Relaxed structures: Hf2GeSb

In Hf2GeSb, one Ge atom in 8 was replaced by Ga, Sn or Bi. All runs used one cell of 32 atoms, in which the atoms and the lattice relaxed.

Hf2GeSb (P63/mmc), relaxed in r2SCAN:
{"group": "P6_3/mmc", "cell": {"a": 3.933, "c": 13.145}, "sites": [["Ge", "2a", 0, 0, 0], ["Hf", "4f", "1/3", "2/3", 0.6099], ["Sb", "2c", "1/3", "2/3", 0.25]]}

Hf2GeSb (P63/mmc), relaxed in PBEsol:
{"group": "P6_3/mmc", "cell": {"a": 3.882, "c": 13.127}, "sites": [["Ge", "2a", 0, 0, 0], ["Hf", "4f", "1/3", "2/3", 0.1098], ["Sb", "2d", "1/3", "2/3", 0.75]]}

Hf2GeSb (P63/mmc), relaxed in HSE06:
{"group": "P6_3/mmc", "cell": {"a": 3.928, "c": 13.161}, "sites": [["Ge", "2a", 0, 0, 0], ["Hf", "4f", "1/3", "2/3", 0.1102], ["Sb", "2d", "1/3", "2/3", 0.75]]}

Ga substituting for Ge in Hf2GeSb (P63/mmc), 1 in 8, relaxed in r2SCAN:
{"group": "P-3m1", "cell": {"a": 7.863, "c": 13.167}, "sites": [["Ga", "1a", 0, 0, 0], ["Ge", "1b", 0, 0, 0.5], ["Ge", "3e", 0, 0.5, 0], ["Ge", "3f", 0, 0.5, 0.5], ["Hf", "2d", "1/3", "2/3", 0.1097], ["Hf", "2d", "1/3", "2/3", 0.3903], ["Hf", "6i", 0.1665, 0.3331, 0.8898], ["Hf", "6i", 0.1666, 0.3332, 0.61], ["Sb", "2d", "1/3", "2/3", 0.7504], ["Sb", "6i", 0.1667, 0.3333, 0.2501]]}

Ga substituting for Ge in Hf2GeSb (P63/mmc), 1 in 8, relaxed in PBEsol:
{"group": "P-3m1", "cell": {"a": 7.755, "c": 13.159}, "sites": [["Ga", "1a", 0, 0, 0], ["Ge", "1b", 0, 0, 0.5], ["Ge", "3e", 0, 0.5, 0], ["Ge", "3f", 0, 0.5, 0.5], ["Hf", "2d", "1/3", "2/3", 0.1098], ["Hf", "2d", "1/3", "2/3", 0.3903], ["Hf", "6i", 0.1666, 0.3331, 0.6099], ["Hf", "6i", 0.1669, 0.3338, 0.8896], ["Sb", "2d", "1/3", "2/3", 0.7504], ["Sb", "6i", 0.1666, 0.3332, 0.2501]]}

Ga substituting for Ge in Hf2GeSb (P63/mmc), 1 in 8, relaxed in HSE06:
{"group": "P-3m1", "cell": {"a": 7.854, "c": 13.186}, "sites": [["Ga", "1a", 0, 0, 0], ["Ge", "1b", 0, 0, 0.5], ["Ge", "3e", 0, 0.5, 0], ["Ge", "3f", 0, 0.5, 0.5], ["Hf", "2d", "1/3", "2/3", 0.11], ["Hf", "2d", "1/3", "2/3", 0.39], ["Hf", "6i", 0.1665, 0.3331, 0.6102], ["Hf", "6i", 0.1668, 0.3336, 0.8894], ["Sb", "2d", "1/3", "2/3", 0.7502], ["Sb", "6i", 0.1667, 0.3334, 0.2501]]}

Sn substituting for Ge in Hf2GeSb (P63/mmc), 1 in 8, relaxed in r2SCAN:
{"group": "P-3m1", "cell": {"a": 7.916, "c": 13.16}, "sites": [["Ge", "1b", 0, 0, 0.5], ["Ge", "3e", 0, 0.5, 0], ["Ge", "3f", 0, 0.5, 0.5], ["Hf", "2d", "1/3", "2/3", 0.1104], ["Hf", "2d", "1/3", "2/3", 0.3905], ["Hf", "6i", 0.1651, 0.3302, 0.6089], ["Hf", "6i", 0.1743, 0.3485, 0.8859], ["Sb", "2d", "1/3", "2/3", 0.7436], ["Sb", "6i", 0.1668, 0.3335, 0.2502], ["Sn", "1a", 0, 0, 0]]}

Sn substituting for Ge in Hf2GeSb (P63/mmc), 1 in 8, relaxed in PBEsol:
{"group": "P-3m1", "cell": {"a": 7.822, "c": 13.114}, "sites": [["Ge", "1b", 0, 0, 0.5], ["Ge", "3e", 0, 0.5, 0], ["Ge", "3f", 0, 0.5, 0.5], ["Hf", "2d", "1/3", "2/3", 0.1103], ["Hf", "2d", "1/3", "2/3", 0.3905], ["Hf", "6i", 0.165, 0.33, 0.6088], ["Hf", "6i", 0.1746, 0.3492, 0.8859], ["Sb", "2d", "1/3", "2/3", 0.7432], ["Sb", "6i", 0.1667, 0.3333, 0.2502], ["Sn", "1a", 0, 0, 0]]}

Sn substituting for Ge in Hf2GeSb (P63/mmc), 1 in 8, relaxed in HSE06:
{"group": "P-3m1", "cell": {"a": 7.906, "c": 13.168}, "sites": [["Ge", "1b", 0, 0, 0.5], ["Ge", "3e", 0, 0.5, 0], ["Ge", "3f", 0, 0.5, 0.5], ["Hf", "2d", "1/3", "2/3", 0.1106], ["Hf", "2d", "1/3", "2/3", 0.3902], ["Hf", "6i", 0.165, 0.33, 0.6092], ["Hf", "6i", 0.1742, 0.3483, 0.8858], ["Sb", "2d", "1/3", "2/3", 0.7435], ["Sb", "6i", 0.1668, 0.3335, 0.2501], ["Sn", "1a", 0, 0, 0]]}

Bi substituting for Ge in Hf2GeSb (P63/mmc), 1 in 8, relaxed in r2SCAN:
{"group": "P-3m1", "cell": {"a": 7.931, "c": 13.158}, "sites": [["Bi", "1a", 0, 0, 0], ["Ge", "1b", 0, 0, 0.5], ["Ge", "3e", 0, 0.5, 0], ["Ge", "3f", 0, 0.5, 0.5], ["Hf", "2d", "1/3", "2/3", 0.1107], ["Hf", "2d", "1/3", "2/3", 0.3902], ["Hf", "6i", 0.1644, 0.3287, 0.6085], ["Hf", "6i", 0.1785, 0.3571, 0.8846], ["Sb", "2d", "1/3", "2/3", 0.7402], ["Sb", "6i", 0.1667, 0.3334, 0.25]]}

Bi substituting for Ge in Hf2GeSb (P63/mmc), 1 in 8, relaxed in PBEsol:
{"group": "P-3m1", "cell": {"a": 7.841, "c": 13.109}, "sites": [["Bi", "1a", 0, 0, 0], ["Ge", "1b", 0, 0, 0.5], ["Ge", "3e", 0, 0.5, 0], ["Ge", "3f", 0, 0.5, 0.5], ["Hf", "2d", "1/3", "2/3", 0.1107], ["Hf", "2d", "1/3", "2/3", 0.3903], ["Hf", "6i", 0.1643, 0.3285, 0.6083], ["Hf", "6i", 0.1787, 0.3574, 0.8846], ["Sb", "2d", "1/3", "2/3", 0.7396], ["Sb", "6i", 0.1666, 0.3331, 0.25]]}

Bi substituting for Ge in Hf2GeSb (P63/mmc), 1 in 8, relaxed in HSE06:
{"group": "P-3m1", "cell": {"a": 7.916, "c": 13.178}, "sites": [["Bi", "1a", 0, 0, 0], ["Ge", "1b", 0, 0, 0.5], ["Ge", "3e", 0, 0.5, 0], ["Ge", "3f", 0, 0.5, 0.5], ["Hf", "2d", "1/3", "2/3", 0.111], ["Hf", "2d", "1/3", "2/3", 0.39], ["Hf", "6i", 0.1643, 0.3287, 0.6088], ["Hf", "6i", 0.1781, 0.3563, 0.8844], ["Sb", "2d", "1/3", "2/3", 0.7403], ["Sb", "6i", 0.1667, 0.3334, 0.25]]}
